Relaxed structures: amorphous Zn59Si21W20 oxide

A learned potential made each cell by melting and quenching, and DFT then relaxed it at 0 K.

A cell of the glass, with its volume free (O63Si8W8Zn23), relaxed in r2SCAN+rVV10:
102
Lattice="10.9305 0 0 0 10.9305 0 0 0 10.9305" pbc="T T T"
Zn 8.544 4.89 0.046
O 7.267 3.417 0.424
O 3.898 7.276 0.433
O 1.38 2.786 0.453
W 9.665 8.116 0.455
Zn 3.267 2.123 0.59
Si 5.413 7.786 0.633
O 5.176 1.383 0.859
O 9.724 2.06 0.916
O 3.71 4.078 1.177
Zn 2.012 7.248 1.295
O 8.246 8.799 1.257
O 5.574 9.19 1.425
O 6.063 6.518 1.526
O 0.17 8.004 1.468
O 7.621 0.921 1.593
O 8.695 6.166 1.568
Zn 1.894 3.848 1.977
O 2.869 0.816 2.086
O 1.001 5.56 2.134
Zn 4.736 10.801 2.18
Zn 5.126 4.683 2.294
O 0.161 0.83 2.506
W 9.171 1.088 2.503
Si 7.382 6.26 2.52
Zn 7.182 9.255 2.841
Si 1.614 0.385 2.984
O 6.921 4.789 3.104
O 2.831 7.369 3.104
O 1.499 9.685 3.245
O 9.07 10.352 3.284
O 1.293 3.41 3.725
W 0.186 5.736 3.742
O 7.358 7.396 3.695
O 4.044 9.791 3.737
O 6.265 10.785 3.673
O 8.756 2.204 3.798
Si 2.797 8.8 3.837
O 9.743 4.687 3.945
O 10.485 7.363 3.864
O 4.292 4.984 4.102
Zn 10.419 9.239 4.081
O 5.155 2.454 4.311
Zn 8.035 3.918 4.448
O 1.694 0.928 4.565
Si 1.477 2.487 5.006
Zn 3.089 6.495 4.987
O 1.27 5.665 5.21
W 5.428 10.535 5.314
W 4.472 3.657 5.36
O 2.556 8.439 5.398
Zn 7.346 7.031 5.693
O 2.86 2.921 5.819
O 5.645 8.843 5.843
O 0.009 9.823 5.835
O 3.874 0.173 5.983
O 8.899 8.204 5.987
Zn 1.958 10.24 6.007
O 0.348 2.7 6.14
O 7.915 5.013 6.067
O 6.565 0.506 6.384
O 3.823 5.451 6.475
Zn 0.614 4.583 6.694
O 5.643 3.548 6.761
W 9.786 9.154 7.23
O 8.552 2.861 7.446
O 6.354 6.852 7.404
Zn 10.248 1.839 7.516
Zn 6.799 2.008 7.483
Si 8.567 4.501 7.493
Zn 4.933 8.124 7.582
O 9.606 0.03 7.712
O 10.033 5.129 7.707
Si 3.177 5.763 7.947
O 1.966 10.675 7.864
O 1.723 5.113 8.131
Zn 5.86 5.056 8.078
O 3.194 7.403 8.082
O 0.114 8.219 8.095
O 8.288 8.898 8.431
O 4.872 9.905 8.645
O 7.688 4.979 8.827
Zn 7.674 7.061 8.917
O 4.201 5.099 9.038
W 3.22 10.605 9.109
Zn 1.694 7.979 9.248
O 6.046 2.208 9.268
Zn 0.154 5.576 9.425
O 10.727 1.751 9.457
Zn 6.77 9.668 9.453
Zn 9.555 0.217 9.7
O 3.362 1.289 9.773
O 7.638 0.367 10.058
O 9.392 6.819 10.08
O 6.265 7.891 10.156
O 2.477 9.523 10.302
O 1.59 6.456 10.442
O 10.252 4.176 10.483
O 10.204 9.541 10.455
Zn 3.376 5.481 10.74
Si 10.813 2.691 10.786
W 6.689 1.796 10.891

A cell of the glass, with its volume free (O63Si8W8Zn23), relaxed in r2SCAN+rVV10:
102
Lattice="11.1698 0 0 0 11.1698 0 0 0 11.1698" pbc="T T T"
O 6.132 2.247 0.005
O 1.056 10.038 0.002
Si 6.742 7.094 0.135
W 2.704 5.142 0.334
O 6.909 5.491 0.316
O 0.7 1.439 0.351
Zn 8.655 4.775 0.481
O 9.502 9.083 0.732
O 8.288 0.328 0.919
O 1.773 3.794 1.039
O 8.286 3.04 1.193
O 6.773 7.928 1.498
O 3.373 6.016 1.713
Zn 5.689 9.682 1.675
Zn 11.153 9.686 1.723
Zn 1.822 1.885 1.955
O 3.801 1.971 2.047
O 3.942 9.938 2.177
Zn 8.355 8.775 2.287
O 1.574 8.722 2.432
Zn 8.519 0.256 2.893
Zn 2.113 6.963 2.947
O 1.787 0.178 3.012
Si 2.594 9.93 2.989
O 10.242 10.677 3.031
Zn 8.061 3.141 3.14
O 0.893 5.465 3.13
O 7.085 10.096 3.056
O 6.127 3.181 3.258
O 0.518 2.667 3.396
O 9.736 7.952 3.372
W 4.541 2.455 3.588
O 9.489 4.351 3.72
Zn 0.147 0.613 4.08
W 0.061 4.267 4.111
O 8.69 1.659 4.162
O 3.41 3.648 4.282
O 3.093 6.81 4.639
O 2.839 9.487 4.565
O 4.673 1.065 4.727
Zn 6.582 9.734 4.869
O 5.224 8.334 4.977
W 9.647 7.804 5.147
Si 3.624 8.244 5.204
O 10.516 6.202 5.279
O 7.819 8.01 5.255
Zn 3.723 5.16 5.422
O 5.657 5.007 5.632
Zn 6.245 6.884 5.694
Zn 7.902 1.333 5.788
O 0.767 4.043 5.812
O 10.547 9.17 5.854
O 0.202 0.895 6.001
O 6.475 2.623 6.399
O 6.837 10.927 6.364
Zn 5.323 1.01 6.569
O 8.513 4.34 6.706
O 3.37 8.22 6.803
W 6.771 4.336 7.088
Zn 9.924 5.526 7.071
O 3.037 4.681 7.22
O 9.297 7.351 7.327
O 9.054 0.897 7.408
O 2.822 10.755 7.423
O 6.629 6.22 7.516
W 10.763 1.298 7.602
O 1.966 2.065 7.646
O 10.769 3.061 7.844
W 1.49 4.029 7.761
Zn 10.606 8.71 7.902
Si 2.765 9.198 7.908
O 0.429 5.558 8.003
Zn 7.615 7.668 8.238
Zn 7.603 10.583 8.199
Si 2.968 0.954 8.295
O 4.542 1.317 8.32
O 1.286 8.805 8.37
O 6.262 9.082 8.524
O 6.563 3.928 8.806
O 0.222 0.331 9.064
O 9.112 9.573 9.09
O 3.646 9 9.276
O 7.285 0.77 9.521
O 1.616 3.886 9.55
Si 5.211 8.964 9.76
O 2.619 0.664 9.868
Zn 11.138 5.947 9.861
O 10.654 7.775 9.967
Zn 5.331 0.805 10.103
O 9.487 2.218 10.142
O 8.033 7.531 10.326
Zn 1.434 8.375 10.327
Si 9.326 8.599 10.392
Si 1.135 0.305 10.472
O 5.41 7.492 10.466
Zn 5.882 4.045 10.616
O 4.089 4.58 10.572
O 1.781 6.49 10.643
O 5.432 10.156 10.844
Zn 11.16 3.12 10.924
W 7.996 1.671 10.998
O 10.385 4.829 11.125

A cell of the glass, with its volume free (O59Si8W7Zn22), relaxed in r2SCAN+rVV10:
96
Lattice="10.6271 0 0 0 10.6271 0 0 0 10.6271" pbc="T T T"
O 5.146 9.886 0.049
Zn 8.313 4.286 0.11
Zn 8.978 7.04 0.062
O 2.616 9.55 0.215
O 1.391 5.061 0.317
Zn 6.093 6.552 0.284
Zn 9.573 1.442 0.649
O 0.514 2.703 0.645
Zn 5.136 3.672 0.671
O 10.613 7.836 0.913
O 0.237 10.551 0.896
O 3.092 3.075 1.006
O 4.501 5.448 1.068
O 9.216 5.516 1.295
O 6.941 3.514 1.439
O 2.542 6.895 1.54
Zn 3.932 9.44 1.711
Zn 0.519 6.038 1.811
O 3.819 0.751 1.887
Si 3.158 2.141 2.308
O 6.646 6.64 2.304
O 9.127 2.241 2.381
Zn 0.18 3.251 2.546
Zn 0.872 0.15 2.731
Si 7.656 2.877 2.732
Zn 3.86 6.144 2.823
O 7.245 9.173 2.849
Zn 8.273 5.741 2.937
O 4.635 8.172 2.989
O 1.722 1.852 3.098
Si 6.209 7.885 3.216
O 2.128 9.358 3.166
O 6.701 1.699 3.348
O 4.089 3.045 3.273
O 0.679 4.854 3.309
O 9.873 10.055 3.499
O 7.918 4.081 3.846
O 9.31 7.296 3.852
W 8.66 8.922 4.061
O 2.306 6.809 4.436
O 4.566 5.296 4.506
Si 4.231 3.712 4.74
O 6.681 7.661 4.766
W 2.479 8.557 4.752
Si 6.445 1.629 4.952
Zn 1.34 4.969 5.079
Zn 2.076 1.686 5.162
O 3.116 0.004 5.416
O 5.76 0.225 5.386
O 5.454 2.863 5.39
O 2.784 3.537 5.486
O 0.283 1.543 5.62
O 7.893 1.856 5.636
Zn 8.519 3.697 5.648
Zn 5.155 6.648 5.737
O 4.107 8.376 5.707
O 8.443 9.475 5.774
O 1.152 8.844 5.871
Zn 9.328 0.562 6.097
O 10.316 4.399 6.159
W 4.452 10.26 6.7
O 8.97 7.166 6.936
Zn 7.25 8.069 6.91
Zn 0.174 2.542 7.22
O 0.984 6.439 7.155
O 6.147 6.368 7.332
O 8.146 4.633 7.38
W 9.946 5.803 7.492
O 5.835 9.272 7.511
O 4.541 1.276 7.571
O 5.658 3.781 7.829
Zn 1.573 8.262 7.779
O 9.569 1.151 7.922
O 3.238 9.506 7.91
Si 6.696 5.023 8.081
O 6.974 1.49 8.222
Si 5.58 2.278 8.42
O 0.728 3.685 8.582
O 0.297 9.326 8.941
Si 8.399 1.427 8.988
O 9.755 5.897 9.245
Zn 4.644 8.787 9.185
O 2.425 1.709 9.515
O 3.186 4.564 9.48
O 1.884 7.393 9.624
O 6.872 5.168 9.686
O 4.454 7.026 9.739
O 8.801 2.734 9.828
O 5.168 2.263 9.965
W 1.743 3.295 10.035
O 8.376 0.278 10.161
O 7.379 7.906 10.33
Zn 3.907 0.814 10.463
W 2.962 6.148 10.502
W 0.895 9.109 10.589
Zn 7.025 9.718 10.617

A cell of the glass, with its volume free (O63Si8W8Zn23), relaxed in r2SCAN+rVV10:
102
Lattice="10.9627 0 0 0 10.9627 0 0 0 10.9627" pbc="T T T"
O 10.941 0.266 0.11
O 4.614 3.323 0.243
O 6.559 5.816 0.255
O 9.551 2.706 0.361
O 10.42 8.053 0.505
Zn 7.135 10.004 0.642
O 10.455 5.261 0.753
O 5.847 8.535 0.836
O 5.768 0.506 0.914
Si 1.049 4.816 0.876
O 2.278 9.08 0.889
Zn 4.215 9.651 0.954
O 3.106 1.159 1.089
O 4.235 6.281 1.334
Zn 1.624 10.923 1.321
W 4.712 1.924 1.355
O 6.784 2.962 1.74
O 1.032 3.414 1.702
W 6.316 6.887 1.683
Zn 0.815 8.171 1.833
O 1.722 5.945 1.865
O 7.996 7.265 2.01
O 8.441 10.071 2.055
Zn 10.1 3.25 2.173
Si 3.199 6.012 2.538
Zn 9.593 6.256 2.469
O 0.398 10.19 2.714
O 9.653 1.501 2.875
O 8.752 4.443 2.874
O 6.286 5.366 2.876
Si 7.172 3.987 2.982
O 3.979 9.868 2.95
O 4.494 2.148 3.14
W 9.685 10.738 3.116
O 10.797 7.437 3.328
O 5.468 7.686 3.333
Zn 2.039 3.37 3.392
O 3.445 4.697 3.446
O 2.918 7.362 3.482
Si 4.131 8.461 3.729
O 1.511 1.673 3.947
Zn 4.544 0.428 4.071
O 0.627 4.604 4.34
O 6.664 3.451 4.426
Zn 1.02 6.717 4.511
O 9.158 10.515 4.842
Zn 4.87 4.269 4.858
O 6.157 0.303 4.994
O 9.391 2.873 5.249
O 7.497 7.974 5.163
O 4.165 8.74 5.326
Zn 7.189 9.782 5.3
O 2.968 0.077 5.416
Si 1.747 1.217 5.445
Zn 6.062 6.896 5.473
Zn 6.571 2.023 5.744
W 10.355 4.318 5.652
O 9.349 5.76 5.76
O 4.593 5.894 5.862
Zn 9.541 1.149 6.064
O 0.435 0.607 6.172
O 1.366 6.397 6.328
Si 3.216 9.65 6.272
O 2.341 2.419 6.353
O 4.91 2.907 6.404
Zn 8.669 7.469 6.556
O 1.79 9.025 6.59
O 7.878 1.31 7.064
O 10.329 8.235 7.117
O 0.13 3.981 7.207
Si 3.602 2.751 7.336
O 7.124 6.249 7.392
O 7.827 9.613 7.374
Zn 0.177 10.113 7.406
O 4.148 9.996 7.524
Zn 3.888 5.946 7.607
W 0.928 7.395 7.773
O 3.174 4.124 8.101
O 3.739 1.51 8.414
W 7.779 0.049 8.47
O 9.859 0.333 8.493
O 2.651 7.334 8.566
Si 4.372 0.059 8.754
Zn 1.307 4.23 8.769
O 0.147 6.147 8.818
O 5.993 0.262 8.877
O 0.731 9.059 9.024
W 6.944 5.859 9.135
O 5.064 5.988 9.215
O 7.487 4.181 9.333
O 0.485 2.509 9.36
O 8.218 1.607 9.711
O 8.229 7.003 9.671
Zn 2.438 8.816 9.939
O 8.242 9.98 10.022
O 3.813 10.256 10.041
W 10.156 1.552 10.052
Zn 10.133 9.432 10.28
Zn 9.952 6.579 10.398
O 1.995 4.822 10.525
Zn 3.983 5.106 10.628
Zn 7.563 3.056 10.939

A cell of the glass, with its volume free (O63Si8W8Zn23), relaxed in r2SCAN+rVV10:
102
Lattice="11.0353 0 0 0 11.0353 0 0 0 11.0353" pbc="T T T"
Si 0.294 3.65 0.019
W 6.771 6.624 0.06
O 8.41 7.105 0.425
O 5.697 8.013 0.423
O 1.617 6.864 0.532
Zn 3.638 7.419 0.621
O 10.765 5.015 0.704
O 7.853 9.641 0.719
Zn 0.008 0.627 0.99
W 6.12 10.266 0.973
O 0.498 2.527 1.164
O 6.265 5.338 1.15
O 4.197 11.017 1.247
O 6.642 0.851 1.377
O 0.094 9.756 1.385
Si 0.574 6.108 1.543
Zn 9.426 8.679 1.608
O 10.626 7.204 2.172
O 3.846 7.51 2.613
O 5.658 9.492 2.628
O 1.411 5.275 2.681
Zn 1.327 3.319 2.766
Zn 1.206 9.296 2.882
Zn 6.959 1.811 2.993
O 4.228 4.156 3.034
Zn 5.869 5.048 3.012
O 7.663 3.681 3.223
O 2.631 2.075 3.424
Si 4.304 8.902 3.372
O 3.042 9.913 3.409
O 8.612 0.862 3.477
O 10.534 3.162 3.524
Zn 2.573 6.46 3.694
O 9.445 9.083 3.682
O 0.348 10.933 3.73
Si 4.01 2.833 3.894
O 5.306 1.815 3.964
W 9.184 4.061 4.132
O 9.561 5.768 4.248
Zn 10.465 7.459 4.168
Zn 2.18 0.443 4.331
O 6.54 6.224 4.285
O 1.303 7.934 4.315
W 9.633 10.805 4.435
O 4.787 8.57 4.887
O 2.902 5.632 5.375
O 3.814 3.091 5.523
O 10.296 0.791 5.788
Si 6.579 5.979 5.84
O 8.413 10.122 5.79
O 1.111 3.407 5.916
O 9.015 3.506 5.864
Zn 5.283 1.834 5.982
Zn 1.73 8.825 5.984
O 6.552 4.381 6.228
O 2.217 10.776 6.158
O 7.122 1.833 6.516
W 2.512 4.362 6.54
Si 4.785 8.226 6.46
O 7.864 6.634 6.599
O 5.27 6.627 6.657
O 10.922 8.476 6.696
Zn 7.737 8.594 6.732
Si 7.653 3.313 6.799
Zn 0.247 2.001 7.01
O 3.287 8.264 7.033
Zn 8.567 0.48 7.118
O 4.532 0.649 7.242
O 5.88 9.109 7.274
Si 2.927 0.412 7.474
O 2.079 1.765 7.838
O 1.614 5.301 7.767
O 3.887 4.082 7.915
O 9.75 1.65 8.112
O 8.055 3.704 8.289
Zn 8.287 5.629 8.315
W 10.469 8.058 8.399
O 8.715 8.78 8.4
Zn 5.875 10.83 8.395
Zn 4.817 5.668 8.512
O 9.976 6.356 8.671
O 2.952 10.438 8.771
O 7.654 0.449 8.944
O 1.179 7.761 9.033
Zn 3.084 8.393 8.962
Zn 2.932 2.945 9.247
O 6.631 6.065 9.342
Zn 1.868 5.9 9.64
W 8.732 2.059 9.754
O 3.742 6.643 9.769
O 10.525 9.316 9.859
O 4.025 1.583 10.001
Zn 8.737 10.115 9.989
O 10.127 3.264 10.058
O 1.685 4.01 10.283
O 5.469 10.328 10.272
O 7.386 2.766 10.572
W 3.346 0.054 10.691
O 2.968 9.128 10.877
O 1.702 0.541 11.015
O 9.404 0.862 10.959
Zn 1.012 8.792 10.985

A cell of the glass, with its volume free (O62Si9W7Zn23), relaxed in r2SCAN+rVV10:
101
Lattice="11.0611 0 0 0 11.0611 0 0 0 11.0611" pbc="T T T"
Zn 10.226 2.481 0.014
Si 1.055 6.569 0.172
Zn 7.181 1.31 0.298
O 6.889 7.661 0.356
O 8.472 2.9 0.539
O 10.913 0.684 0.575
O 10.568 6.233 0.617
O 2.623 2.123 0.669
W 7.018 4.085 0.745
O 2.143 5.551 0.823
O 1.29 8.071 0.76
O 8.34 10.901 0.827
Zn 1.602 3.727 0.938
O 6 2.654 1.162
Zn 7.527 9.234 1.187
O 5.824 5.383 1.335
Zn 3.979 5.965 1.303
O 2.57 10.209 1.369
Si 9.79 0.094 1.58
Zn 1.57 0.801 1.6
Zn 10.257 7.836 1.726
O 10.96 3.143 1.959
Zn 10.059 4.85 1.985
O 8.189 4.985 1.987
Zn 7.136 6.633 2.217
O 10.365 9.784 2.233
O 5.972 9.746 2.343
O 3.883 4.229 2.514
O 3.487 7.714 2.503
W 2.086 8.789 2.51
O 8.481 8.016 2.55
O 9.507 1.129 2.815
O 0.551 5.278 3.142
Si 10.657 2.208 3.316
O 0.626 7.796 3.269
O 1 1.366 3.414
O 5.867 7.133 3.765
W 6.016 8.968 3.939
Zn 9.305 9.229 3.879
O 2.212 9.886 3.9
O 3.905 1.738 4.019
W 4.517 3.403 3.95
O 6.283 3.403 4.391
O 10.125 3.02 4.577
W 0.849 6.222 4.597
Zn 2.293 0.662 4.691
O 7.516 9.445 4.775
Zn 4.307 6.472 4.947
O 4.651 9.551 4.88
O 2.451 6.958 4.98
O 3.953 4.53 5.244
O 10.393 6.777 5.383
O 10.216 9.981 5.408
O 1.173 4.688 5.663
O 2.393 2.145 6.074
Zn 6.452 3.469 6.344
Zn 9.799 3.48 6.357
O 5.268 7.324 6.455
Si 1.667 3.461 6.619
O 2.328 10.566 6.647
Zn 4.646 9.142 6.828
O 6.891 5.302 7.106
W 9.824 9.959 7.125
Zn 3.642 1.195 7.303
Zn 9.898 6.951 7.257
O 8.608 0.259 7.38
O 8.106 2.843 7.361
O 0.307 3.02 7.396
O 4.941 10.868 7.433
O 4.927 2.926 7.463
O 0.24 8.457 7.513
Si 5.826 6.382 7.643
O 8.809 8.545 7.556
O 3.009 8.121 7.746
O 2.536 4.173 7.818
O 9.806 5.173 7.86
W 1.769 9.457 7.919
O 0.106 10.815 8.088
O 4.55 5.527 8.295
Si 8.381 1.56 8.39
Si 4.066 3.952 8.357
Zn 8.111 4.641 8.542
Zn 0.599 1.708 8.892
O 6.319 7.323 8.857
O 2.537 1.54 9.017
Zn 0.301 4.729 8.954
Zn 5.702 0 9.11
O 9.708 1.83 9.216
Zn 3.106 6.751 9.173
O 7.159 1.211 9.382
O 1.236 6.44 9.597
O 2.194 9.89 9.576
O 4.023 3.482 9.916
O 7.016 4.531 10.048
O 5.362 9.417 10.172
Si 3.426 1.988 10.33
O 0.612 3.447 10.272
Si 5.731 7.834 10.31
O 4.553 0.838 10.523
O 4.315 7.082 10.652
Zn 3.69 10.134 10.884
